Relaxed point defects in GaAlSb2 (R3m)

Each is one defect in a periodic cell, named by the atoms that it adds and removes. Nearby atoms may have rearranged, and its site needn't be the most stable one. Unless it was free, the lattice is the bulk crystal's, which may come from another functional.

Ca in place of one Ga atom (Al12CaGa11Sb24, charge -1), relaxed in r2SCAN:
48
Lattice="-8.7081 2.5138 -7.1055 -2.177 -8.7983 -7.1055 -10.8851 1.2569 7.1055" pbc="T T T"
Sb -10.941 -6.311 -11.082
Al -10.897 -3.738 -10.582
Sb -4.474 -7.571 -8.059
Sb -8.791 -0.096 -8.059
Sb -15.151 -3.778 -8.004
Sb -6.476 -3.744 -8.044
Sb -10.867 -3.757 -7.928
Ga -4.384 -5.098 -7.158
Ga -17.333 -5.004 -7.181
Ga -8.627 -4.987 -7.174
Ga -6.604 -1.255 -7.16
Ga -13.02 -5.055 -7.098
Ga -10.915 -1.274 -7.075
Ca -21.557 -4.91 -6.886
Sb -17.462 -5.022 -4.52
Sb -8.664 -4.999 -4.537
Sb -4.356 -5.05 -4.479
Sb -19.612 -1.297 -4.522
Sb -15.244 -1.258 -4.467
Sb -6.551 -1.245 -4.478
Sb -13.09 -5.045 -4.446
Sb -10.907 -1.249 -4.419
Sb -13.062 2.493 -4.419
Al -10.834 -6.252 -3.679
Al -15.314 -6.28 -3.588
Al -6.528 -6.289 -3.571
Al -17.421 -2.514 -3.601
Al -13.076 -2.529 -3.56
Al -8.711 -2.505 -3.57
Al -4.398 -2.539 -3.559
Al -15.256 1.256 -3.563
Al -6.514 1.236 -3.479
Al -10.958 1.214 -3.41
Sb -10.584 -6.109 -1.09
Sb -13.085 -2.552 -0.89
Sb -4.38 -2.53 -0.881
Sb -8.663 -2.434 -0.897
Sb -15.285 1.256 -0.893
Sb -10.983 1.198 -0.772
Sb -6.507 1.258 -0.824
Ga -10.819 -3.706 -0.076
Ga -6.536 -3.777 -0.014
Ga -13.164 -0.057 0.047
Ga -8.71 0.048 0.01
Ga -4.381 -0.021 0.031
Sb -13.109 -0.025 2.681
Sb -8.738 -0.013 2.662
Al -10.922 -1.32 3.518
